Relaxed structures: P63mc BeO(10-10) on P42/mnm TiO2(110)

5 cells of BeO(10-10) on 3 of TiO2(110), with [2-423] along [1-11]; the film is strained by +2.9% and −4.8% in the plane and +0.5% along its normal. The learned potential PET-MAD placed the film on the substrate, for up to three pairs of terminations. DFT then relaxed up to 6 Å on each side of the interface, with the rest of the substrate held and the rest of the film rigid, and the same atoms of each slab alone.

The interface (70 Be, 142 O and 36 Ti atoms), relaxed in r2SCAN+rVV10:
248
Lattice="2.9574 6.4877 0 -5.9148 6.4877 0 0 0 50.4" pbc="T T F"
O -5.905 6.484 7.535
O -2.947 6.484 7.535
O 0.01 6.484 7.535
Ti -4.418 6.491 8.597
Ti -1.461 6.491 8.597
Ti 1.497 6.491 8.597
O -1.474 2.026 8.663
O -1.473 4.46 8.669
O 1.485 4.46 8.669
O -4.431 8.514 8.663
O -1.474 8.514 8.663
O -1.473 10.948 8.669
Ti -2.954 3.245 8.991
Ti 0.004 3.245 8.991
Ti -2.954 9.732 8.991
O 0 0.003 10.074
O -2.957 6.491 10.074
O 0 6.491 10.074
O 0 3.242 10.788
O -2.957 9.73 10.788
O 0 9.73 10.788
Ti -5.903 6.487 11.926
Ti -2.946 6.487 11.926
Ti 0.012 6.487 11.926
O -4.437 5.187 12.034
O -1.48 5.187 12.034
O 1.478 5.187 12.034
O -4.437 7.786 12.035
O -1.479 7.786 12.035
O 1.478 7.786 12.035
Ti -1.479 3.243 12.146
Ti 1.478 3.243 12.146
Ti -1.479 9.731 12.146
O -2.957 3.244 13.322
O 0 3.244 13.322
O -2.957 9.732 13.322
O 0 0 14.026
O -2.957 6.488 14.026
O 0 6.488 14.026
O -1.479 1.974 15.296
Ti -2.957 3.244 15.296
Ti 0 3.244 15.296
O -1.479 4.514 15.296
O 1.479 4.514 15.296
Ti -4.436 6.488 15.296
Ti -1.479 6.488 15.296
Ti 1.479 6.488 15.296
O -4.436 8.462 15.296
O -1.479 8.462 15.296
Ti -2.957 9.732 15.296
O -1.479 11.001 15.296
O 0 0 16.566
O -2.957 6.488 16.566
O 0 6.488 16.566
O -2.957 3.244 17.27
O 0 3.244 17.27
O -2.957 9.732 17.27
Ti 0 0 18.54
Ti -1.479 3.244 18.54
Ti 1.479 3.244 18.54
O -4.436 5.218 18.54
O -1.479 5.218 18.54
O 1.479 5.218 18.54
Ti -2.957 6.488 18.54
Ti 0 6.488 18.54
O -4.436 7.758 18.54
O -1.479 7.758 18.54
O 1.479 7.758 18.54
Ti -1.479 9.732 18.54
O -2.957 3.244 19.81
O 0 3.244 19.81
O -2.957 9.732 19.81
O 0 0 20.514
O -2.957 6.488 20.514
O 0 6.488 20.514
Ti -4.441 6.548 21.717
Ti 1.483 6.549 21.726
Ti -1.477 6.555 21.696
O -1.475 1.95 21.79
O -1.473 4.537 21.769
O 1.482 4.539 21.793
O -4.439 8.438 21.782
O -1.478 8.442 21.764
O -1.486 11.026 21.772
Ti -2.955 3.301 21.859
Ti 0 3.297 21.869
Ti -2.953 9.777 21.865
O -2.949 6.474 23.043
O -0.014 6.508 23.058
O -2.949 12.962 23.081
O -2.977 3.28 23.714
O -0.005 3.267 23.739
O -2.933 9.695 23.734
Ti -0.003 0.005 24.924
Ti -2.96 6.505 24.856
Ti 0.005 6.468 24.878
O -1.473 5.245 25.144
O 1.445 5.258 25.053
O -4.412 7.729 25.051
O 1.493 7.699 25.119
Ti -1.445 3.256 25.173
O -4.396 5.28 25.22
O -1.504 7.706 25.199
Ti -4.425 9.731 25.154
Ti -1.462 9.731 25.155
O 0.024 9.588 26.148
O 0.053 3.097 26.321
O -3.007 9.991 26.263
O 1.66 6.314 28.029
Be 0.43 2.495 28.078
O -4.837 7.565 28.063
Be -3.059 10.161 28.126
O -0.722 5.038 28.151
O -2.418 8.781 28.263
O -3.08 3.719 28.363
Be 1.078 7.659 28.397
Be -3.695 5.051 28.48
Be -1.315 6.372 28.468
Be 0.74 5.155 28.741
O 1.38 3.652 28.775
Be -5.789 6.467 28.753
Be -3.456 7.761 28.847
O -2.233 11.436 28.839
O -0.979 2.381 28.858
Be -1.628 3.891 28.872
O -2.796 6.264 28.93
O -0.372 7.558 28.936
Be -1.051 9.051 28.935
O -0.104 0.42 30.419
O 0.51 5.611 30.436
Be -4.316 9.684 30.42
Be -0.733 1.91 30.465
O -1.848 4.328 30.501
Be -2.536 5.784 30.535
Be -0.144 7.082 30.524
O -3.672 8.203 30.464
O -1.291 9.504 30.52
Be -1.977 10.963 30.48
O 0.205 3.018 31.226
Be -2.825 3.215 31.245
Be -0.441 4.51 31.233
O -3.964 5.604 31.238
Be 1.904 5.803 31.212
O -1.577 6.909 31.249
Be -4.623 7.105 31.218
O 0.805 8.21 31.242
Be -2.261 8.402 31.237
O -3.371 10.795 31.23
Be 0.424 2.554 32.799
O -3.056 3.663 32.792
O -0.69 4.96 32.792
Be -3.716 5.149 32.799
O 1.676 6.258 32.792
Be -1.35 6.447 32.799
O -4.83 7.555 32.792
Be 1.016 7.744 32.799
O -2.464 8.853 32.792
Be -3.125 10.339 32.799
O -0.984 2.366 33.584
O 1.382 3.663 33.584
Be -1.647 3.851 33.577
Be 0.719 5.148 33.577
O -2.759 6.258 33.584
Be -5.787 6.446 33.577
O -0.393 7.556 33.584
Be -3.421 7.743 33.577
Be -1.055 9.041 33.577
O -2.167 11.448 33.584
O -0.098 0.419 35.132
Be -0.759 1.905 35.139
O -1.873 4.311 35.132
O 0.493 5.609 35.132
Be -2.533 5.798 35.139
Be -0.167 7.095 35.139
O -3.647 8.204 35.132
O -1.281 9.502 35.132
Be -4.308 9.69 35.139
Be -1.942 10.988 35.139
O 0.199 3.014 35.924
Be -2.829 3.202 35.917
Be -0.464 4.5 35.917
O -3.942 5.609 35.924
Be 1.902 5.797 35.917
O -1.576 6.907 35.924
Be -4.604 7.095 35.917
O 0.79 8.204 35.924
Be -2.238 8.392 35.917
O -3.35 10.8 35.924
Be 0.424 2.554 37.479
O -3.056 3.663 37.472
O -0.69 4.96 37.472
Be -3.716 5.149 37.479
O 1.676 6.258 37.472
Be -1.35 6.447 37.479
O -4.83 7.555 37.472
Be 1.016 7.744 37.479
O -2.464 8.853 37.472
Be -3.125 10.339 37.479
O -0.984 2.366 38.264
O 1.382 3.663 38.264
Be -1.647 3.851 38.257
Be 0.719 5.148 38.257
O -2.759 6.258 38.264
Be -5.787 6.446 38.257
O -0.393 7.556 38.264
Be -3.421 7.743 38.257
Be -1.055 9.041 38.257
O -2.167 11.448 38.264
O -0.103 0.422 39.809
Be -0.762 1.915 39.827
O -1.878 4.315 39.809
O 0.488 5.612 39.809
Be -2.536 5.808 39.827
Be -0.17 7.105 39.827
O -3.652 8.207 39.809
O -1.286 9.505 39.809
Be -4.311 9.7 39.827
Be -1.945 10.998 39.827
Be -2.827 3.192 40.547
Be -0.461 4.489 40.547
Be 1.905 5.787 40.547
Be -4.601 7.084 40.547
Be -2.235 8.382 40.547
O 0.197 3.021 40.591
O -3.943 5.616 40.591
O -1.577 6.913 40.591
O 0.789 8.211 40.591
O -3.352 10.806 40.591
Be 0.427 2.572 42.247
O -3.072 3.663 42.16
O -0.706 4.961 42.16
Be -3.714 5.168 42.247
O 1.66 6.258 42.16
Be -1.348 6.465 42.247
O -4.846 7.556 42.16
Be 1.018 7.763 42.247
O -2.48 8.853 42.16
Be -3.122 10.358 42.247
Be -1.593 3.734 42.657
Be 0.773 5.031 42.657
Be -5.734 6.329 42.657
Be -3.368 7.626 42.657
Be -1.002 8.924 42.657
O -0.992 2.387 42.901
O 1.374 3.685 42.901
O -2.766 6.28 42.901
O -0.4 7.577 42.901
O -2.175 11.47 42.901

The strained slab of P63mc BeO(10-10) alone (70 Be and 70 O atoms), relaxed in r2SCAN+rVV10:
140
Lattice="2.9574 6.4877 0 -5.9148 6.4877 0 0 0 28" pbc="T T F"
O -3.057 3.682 6.616
O -0.691 4.98 6.616
O 1.675 6.277 6.616
O -4.832 7.575 6.616
O -2.466 8.872 6.616
Be 0.483 2.432 6.851
Be -3.658 5.027 6.851
Be -1.292 6.325 6.851
Be 1.074 7.622 6.851
Be -3.066 10.217 6.851
Be -1.639 3.866 7.264
Be 0.727 5.164 7.264
Be -5.779 6.461 7.264
Be -3.413 7.759 7.264
Be -1.048 9.056 7.264
O -0.994 2.36 7.353
O 1.372 3.658 7.353
O -2.769 6.253 7.353
O -0.403 7.55 7.353
O -2.177 11.443 7.353
O -0.094 0.422 8.932
O -1.869 4.315 8.932
O 0.497 5.613 8.932
O -3.643 8.208 8.932
O -1.277 9.505 8.932
Be -0.754 1.893 8.971
Be -2.529 5.785 8.971
Be -0.163 7.083 8.971
Be -4.303 9.678 8.971
Be -1.937 10.976 8.971
O 0.197 3.014 9.714
Be -2.83 3.213 9.696
Be -0.464 4.51 9.696
O -3.944 5.609 9.714
Be 1.902 5.808 9.696
O -1.578 6.906 9.714
Be -4.604 7.105 9.696
O 0.788 8.204 9.714
Be -2.238 8.403 9.696
O -3.352 10.799 9.714
Be 0.427 2.553 11.271
O -3.053 3.662 11.264
O -0.687 4.959 11.264
Be -3.713 5.148 11.271
O 1.679 6.257 11.264
Be -1.347 6.446 11.271
O -4.827 7.554 11.264
Be 1.019 7.743 11.271
O -2.461 8.852 11.264
Be -3.122 10.338 11.271
Be -1.643 3.85 12.049
Be 0.722 5.147 12.049
Be -5.784 6.445 12.049
Be -3.418 7.742 12.049
Be -1.052 9.04 12.049
O -0.981 2.365 12.056
O 1.385 3.662 12.056
O -2.756 6.257 12.056
O -0.39 7.555 12.056
O -2.164 11.447 12.056
O -0.095 0.418 13.604
Be -0.756 1.904 13.611
O -1.87 4.311 13.604
O 0.496 5.608 13.604
Be -2.53 5.797 13.611
Be -0.164 7.094 13.611
O -3.644 8.203 13.604
O -1.278 9.501 13.604
Be -4.305 9.689 13.611
Be -1.939 10.987 13.611
O 0.202 3.013 14.396
Be -2.827 3.201 14.389
Be -0.461 4.499 14.389
O -3.939 5.609 14.396
Be 1.905 5.796 14.389
O -1.573 6.906 14.396
Be -4.601 7.094 14.389
O 0.793 8.204 14.396
Be -2.235 8.391 14.389
O -3.347 10.799 14.396
O -3.053 3.662 15.944
O -0.687 4.959 15.944
O 1.679 6.257 15.944
O -4.827 7.554 15.944
O -2.461 8.852 15.944
Be 0.427 2.553 15.951
Be -3.713 5.148 15.951
Be -1.347 6.446 15.951
Be 1.019 7.743 15.951
Be -3.122 10.338 15.951
O -0.981 2.365 16.736
O 1.385 3.662 16.736
Be -1.643 3.85 16.729
Be 0.722 5.147 16.729
O -2.756 6.257 16.736
Be -5.784 6.445 16.729
O -0.39 7.555 16.736
Be -3.418 7.742 16.729
Be -1.052 9.04 16.729
O -2.164 11.447 16.736
O -0.1 0.421 18.281
Be -0.759 1.914 18.299
O -1.875 4.314 18.281
O 0.491 5.611 18.281
Be -2.533 5.807 18.299
Be -0.167 7.104 18.299
O -3.649 8.206 18.281
O -1.283 9.504 18.281
Be -4.308 9.7 18.299
Be -1.942 10.997 18.299
Be -2.824 3.191 19.019
Be -0.458 4.488 19.019
Be 1.908 5.786 19.019
Be -4.598 7.083 19.019
Be -2.232 8.381 19.019
O 0.2 3.02 19.063
O -3.94 5.615 19.063
O -1.574 6.912 19.063
O 0.792 8.21 19.063
O -3.349 10.805 19.063
O -3.069 3.662 20.632
O -0.703 4.96 20.632
O 1.663 6.257 20.632
O -4.843 7.555 20.632
O -2.477 8.852 20.632
Be 0.43 2.571 20.719
Be -3.711 5.167 20.719
Be -1.345 6.464 20.719
Be 1.021 7.762 20.719
Be -3.119 10.357 20.719
Be -1.59 3.733 21.129
Be 0.776 5.03 21.129
Be -5.731 6.328 21.129
Be -3.365 7.625 21.129
Be -0.999 8.923 21.129
O -0.989 2.386 21.373
O 1.377 3.684 21.373
O -2.763 6.279 21.373
O -0.397 7.577 21.373
O -2.171 11.469 21.373
